Relaxed structures: Sb on CdS(10-10)

The contact is strained to fit the semiconductor's face, in one or more orientations, and the learned potential PET-MAD chose the terminations. DFT then relaxed each cell, with the semiconductor's middle held.

A periodic cell with two interfaces (Cd28S28Sb24), relaxed in r2SCAN:
80
Lattice="4.1703 6.7775 0 -4.1703 6.7775 0 0.4455 0.5856 39.7249" pbc="T T T"
S 0 0.837 0.602
Cd 0 3.392 0.602
S 0 7.615 0.602
Cd 0 10.169 0.602
S 0 4.226 3.01
Cd 0 6.781 3.01
Cd 4.17 6.781 3.01
S 0 11.004 3.01
Cd 2.085 3.392 4.214
S -2.085 7.615 4.214
S 2.085 7.615 4.214
Cd 2.085 10.169 4.214
S -2.053 4.207 6.619
S 2.112 4.231 6.632
Cd -2.095 6.754 6.597
Cd 2.094 6.787 6.627
S 0.022 0.818 7.84
Cd 0.034 3.37 7.82
S -0.022 7.617 7.787
Cd 0.029 10.168 7.823
S -0.032 4.204 10.231
Cd -0.06 6.78 10.175
S 0.187 10.971 10.241
Cd 4.156 6.755 10.252
Cd 2.15 3.683 11.404
S 2.025 7.281 11.441
Cd 2.175 9.801 11.352
S -2.099 7.819 11.451
Sb -1.614 6.979 13.839
Sb 2.656 4.626 14.078
Sb 2.611 9.401 14.185
Sb 4.063 7.021 15.231
Sb -0.158 9.153 15.388
Sb 0.126 4.618 15.543
Sb 1.191 2.641 17.429
Sb 1.241 11.534 17.435
Sb 1.293 6.995 17.553
Sb 2.727 9.335 18.82
Sb 2.784 4.693 18.882
Sb -1.304 6.816 18.905
Sb -0.291 4.892 20.909
Sb 4.114 7.122 20.949
Sb -0.208 9.391 20.913
Sb 1.45 2.497 22.338
Sb 1.268 11.574 22.278
Sb 1.521 7.029 22.365
Sb -1.62 7.266 24.301
Sb 2.473 9.276 24.336
Sb 2.553 5.033 24.406
Sb 4.105 7.255 25.635
Sb -0.082 4.901 25.754
Sb -0.006 9.19 25.848
Cd 0.449 7.607 28.19
S 0.49 4.974 28.281
S 0.532 11.465 28.269
Cd -3.763 7.179 28.491
Cd -1.597 4.02 29.531
S -1.693 8.217 29.504
S 2.532 8.236 29.538
Cd -1.542 10.765 29.466
S -1.611 4.833 31.935
S 2.519 4.814 31.885
Cd -1.64 7.382 31.908
Cd 2.5 7.365 31.925
S 0.433 1.413 33.108
Cd 0.462 3.958 33.118
S 0.432 8.227 33.116
Cd 0.446 10.781 33.093
S 0.445 4.812 35.511
Cd -3.725 7.366 35.511
Cd 0.445 7.366 35.511
S 0.445 11.589 35.511
Cd -1.64 3.977 36.715
S -1.64 8.2 36.715
S 2.531 8.2 36.715
Cd -1.64 10.755 36.715
S -1.64 4.812 39.123
S 2.531 4.812 39.123
Cd -1.64 7.366 39.123
Cd 2.531 7.366 39.123

A periodic cell with two interfaces (Cd42S42Sb33), relaxed in r2SCAN:
117
Lattice="-4.1703 6.7775 0 -8.3407 -6.7775 0 -0.7204 2.4339 37.8953" pbc="T T T"
S -8.341 -5.94 0.602
Cd -8.341 -3.386 0.602
S -8.341 0.837 0.602
S -4.17 0.837 0.602
Cd -8.341 3.392 0.602
Cd -4.17 3.392 0.602
S -8.341 -2.551 3.01
S -4.17 -2.551 3.01
Cd -8.341 0.003 3.01
Cd -4.17 0.003 3.01
S -4.17 4.226 3.01
Cd -4.17 6.781 3.01
Cd -6.255 -3.386 4.214
S -10.426 0.837 4.214
S -6.255 0.837 4.214
S -2.085 0.837 4.214
Cd -6.255 3.392 4.214
Cd -2.085 3.392 4.214
S -6.245 -2.561 6.631
S -10.393 -2.548 6.615
Cd -10.392 0.003 6.597
Cd -6.277 -0.01 6.605
Cd -2.079 -0.034 6.593
S -6.255 4.2 6.62
S -8.327 -5.911 7.721
Cd -4.143 3.332 7.73
S -4.165 0.793 7.783
Cd -8.335 3.352 7.808
Cd -8.331 -3.361 7.854
S -8.339 0.803 7.861
S -4.125 4.201 10.106
Cd -4.012 6.745 10.057
Cd -4.339 -0.046 10.173
S -8.325 4.193 10.237
S -8.274 -2.583 10.291
Cd -8.386 0.001 10.307
S -2.076 0.837 11.115
Cd -6.197 -3.668 11.248
Cd -6.192 3.306 11.295
S -6.283 0.808 11.452
Cd -2.085 3.449 11.464
S -10.479 0.653 11.566
Sb -1.314 0.637 13.484
Sb -5.319 4.561 13.8
Sb -10.794 -2.18 14.038
Sb -9.225 2.77 14.304
Sb -6.213 1.057 14.534
Sb -7.66 -2.892 14.787
Sb -3.56 0.321 15.205
Sb -9.795 0.399 16.319
Sb -2.779 2.86 16.292
Sb -5.841 3.453 16.468
Sb -8.499 -4.951 16.647
Sb -8.563 4.292 16.611
Sb -7.121 -0.679 16.651
Sb -5.122 5.725 18.288
Sb -10.724 -1.618 18.48
Sb -9.317 2.27 18.557
Sb -7.724 -3.263 18.899
Sb -3.672 0.631 19.128
Sb -6.34 1.744 19.373
Sb -4.313 -1.717 20.678
Sb -2.797 2.838 20.715
Sb -7.406 -0.576 20.804
Sb -5.746 4.244 20.775
Sb -10.213 -0.067 20.913
Sb -8.47 -4.756 21.285
Sb -10.627 -1.386 23.537
Sb -4.388 -0.989 23.508
Sb -7.241 -0.41 23.639
Sb -3.081 2.599 23.554
Sb -9.045 2.973 23.65
Sb -7.755 -3.266 23.724
Sb -5.131 6.083 23.943
Sb -5.792 3.292 23.952
Cd -8.987 -4.225 26.331
Cd -9.034 2.394 26.444
S -4.921 6.696 26.399
S -9.046 -0.151 26.506
S -4.931 -0.159 26.466
Cd -4.976 2.35 26.61
S -2.783 3.267 27.567
Cd -11.087 -0.942 27.657
Cd -7.003 -0.934 27.727
S -11.128 3.267 27.68
Cd -7.067 5.838 27.683
S -7.018 3.299 27.773
Cd -2.791 2.466 30.018
S -11.181 -0.133 30.07
S -6.976 -0.12 30.14
Cd -11.16 2.421 30.07
Cd -6.996 2.42 30.146
S -6.964 6.689 30.073
S -9.071 -3.507 31.272
Cd -9.085 -0.955 31.274
Cd -4.873 -0.949 31.277
S -9.09 3.277 31.293
S -4.87 3.265 31.27
Cd -4.908 5.812 31.285
Cd -9.061 -4.341 33.682
S -9.061 -0.118 33.682
S -4.891 -0.118 33.682
Cd -9.061 2.437 33.682
Cd -4.891 2.437 33.682
S -4.891 6.66 33.682
Cd -11.146 -0.952 34.886
Cd -6.976 -0.952 34.886
S -11.146 3.271 34.886
S -6.976 3.271 34.886
S -2.806 3.271 34.886
Cd -6.976 5.826 34.886
S -11.146 -0.118 37.293
S -6.976 -0.118 37.293
Cd -11.146 2.437 37.293
Cd -6.976 2.437 37.293
Cd -2.806 2.437 37.293
S -6.976 6.66 37.293
